Relaxed structures: Cmcm TiSi2(010) on Pm-3m YZn(100)

1 cell of TiSi2(010) on 1 of YZn(100), with [001] along [010]; the film is strained by +0.9% and −0.3% in the plane and −0.1% along its normal. The learned potential PET-MAD placed the film on the substrate, for up to three pairs of terminations. DFT then relaxed up to 6 Å on each side of the interface, with the rest of the substrate held and the rest of the film rigid, and the same atoms of each slab alone.

The interface (8 Si, 4 Ti, 4 Y and 4 Zn atoms), relaxed in r2SCAN+rVV10:
20
Lattice="3.5529 0 0 0 3.5529 0 0 0 40.32" pbc="T T F"
Zn 1.777 1.773 7.215
Y 3.551 3.548 8.818
Zn 1.779 1.778 10.609
Y 0 0 12.373
Zn 1.776 1.776 14.15
Y 0.001 3.551 15.889
Zn 1.779 1.772 17.602
Y 0.005 3.544 19.474
Si 0.005 1.766 21.834
Si 1.782 3.543 21.816
Ti 1.782 1.766 23.867
Si 0.005 3.542 24.398
Si 1.782 3.542 26.007
Ti 0.005 1.765 26.598
Si 1.782 1.767 28.581
Si 0.004 3.544 28.583
Ti 1.781 3.54 30.537
Si 0.004 1.763 31.201
Si 1.779 1.763 32.934
Ti 0.002 3.54 33.102

The strained slab of Cmcm TiSi2(010) alone (8 Si and 4 Ti atoms), relaxed in r2SCAN+rVV10:
12
Lattice="3.5529 0 0 0 3.5529 0 0 0 25.6" pbc="T T F"
Si 0.011 1.759 7.1
Si 1.788 3.535 7.079
Ti 1.788 1.759 9.197
Si 0.011 3.535 9.647
Si 1.788 3.535 11.295
Ti 0.011 1.759 11.915
Si 1.788 1.76 13.897
Si 0.01 3.538 13.899
Ti 1.788 3.533 15.854
Si 0.01 1.757 16.517
Si 1.785 1.757 18.251
Ti 0.009 3.534 18.419

The interface (8 Si, 4 Ti, 4 Y and 4 Zn atoms), relaxed in r2SCAN+rVV10:
20
Lattice="3.5529 0 0 0 3.5529 0 0 0 38.4" pbc="T T F"
Y 3.55 3.548 6.589
Zn 1.775 1.776 8.22
Y 3.552 0 10.062
Zn 1.776 1.776 11.819
Y 0 0 13.596
Zn 1.777 1.776 15.357
Y 0.001 0 17.128
Zn 1.778 1.776 18.438
Si 1.778 0 19.936
Ti 0.002 1.776 20.645
Si 0.002 0 22.597
Si 1.778 1.776 22.591
Ti 1.778 3.552 24.608
Si 0.002 1.776 25.178
Si 1.778 1.774 26.759
Ti 0.004 3.55 27.322
Si 0.007 1.776 29.336
Si 1.782 3.552 29.324
Ti 1.783 1.771 31.292
Si 0.006 3.546 31.869

The strained slab of Cmcm TiSi2(010) alone (8 Si and 4 Ti atoms), relaxed in r2SCAN+rVV10:
12
Lattice="3.5529 0 0 0 3.5529 0 0 0 25.6" pbc="T T F"
Si 1.779 3.552 6.99
Ti 0.003 1.776 7.461
Si 0.003 0 9.422
Si 1.779 1.776 9.429
Ti 1.779 3.552 11.42
Si 0.003 1.776 12.015
Si 1.779 1.774 13.597
Ti 0.005 3.55 14.159
Si 0.008 1.776 16.174
Si 1.783 3.552 16.161
Ti 1.784 1.771 18.129
Si 0.007 3.546 18.706

The interface (8 Si, 4 Ti, 4 Y and 4 Zn atoms), relaxed in r2SCAN+rVV10:
20
Lattice="3.5529 0 0 0 3.5529 0 0 0 40.32" pbc="T T F"
Zn 1.777 1.773 7.196
Y 3.551 3.548 8.799
Zn 1.779 1.778 10.59
Y 0 0 12.354
Zn 1.776 1.776 14.13
Y 0 3.552 15.885
Zn 1.777 1.775 17.673
Y 0.001 3.551 19.402
Ti 1.778 1.774 21.767
Si 0.002 3.55 22.229
Si 1.779 3.55 23.825
Ti 0.002 1.774 24.489
Si 1.779 1.774 26.455
Si 0.002 3.55 26.46
Ti 1.779 3.551 28.441
Si 0.001 1.774 29.053
Si 1.775 1.772 30.677
Ti 3.553 3.548 31.151
Si 3.552 1.776 33.179
Si 1.774 3.549 33.164

The strained slab of Cmcm TiSi2(010) alone (8 Si and 4 Ti atoms), relaxed in r2SCAN+rVV10:
12
Lattice="3.5529 0 0 0 3.5529 0 0 0 25.6" pbc="T T F"
Ti 1.782 1.771 7.12
Si 0.006 3.547 7.28
Si 1.782 3.547 9.025
Ti 0.006 1.771 9.724
Si 1.782 1.771 11.694
Si 0.006 3.547 11.701
Ti 1.782 3.548 13.68
Si 0.005 1.772 14.292
Si 1.778 1.77 15.916
Ti 0.003 3.546 16.39
Si 0.003 1.774 18.418
Si 1.778 3.546 18.403
